Relaxed crystal structures

KInBr2 (Fm-3m), relaxed in r2SCAN+rVV10:
{"group": "Fm-3m", "cell": {"a": 7.869}, "sites": [["K", "4a", 0, 0, 0], ["In", "4b", 0.5, 0.5, 0.5], ["Br", "8c", 0.25, 0.25, 0.25]]}

K2SiBr6 (Fm-3m), relaxed in r2SCAN+rVV10:
{"group": "Fm-3m", "cell": {"a": 10.155}, "sites": [["K", "8c", 0.25, 0.25, 0.25], ["Si", "4a", 0, 0, 0], ["Br", "24e", 0.2371, 0, 0]]}
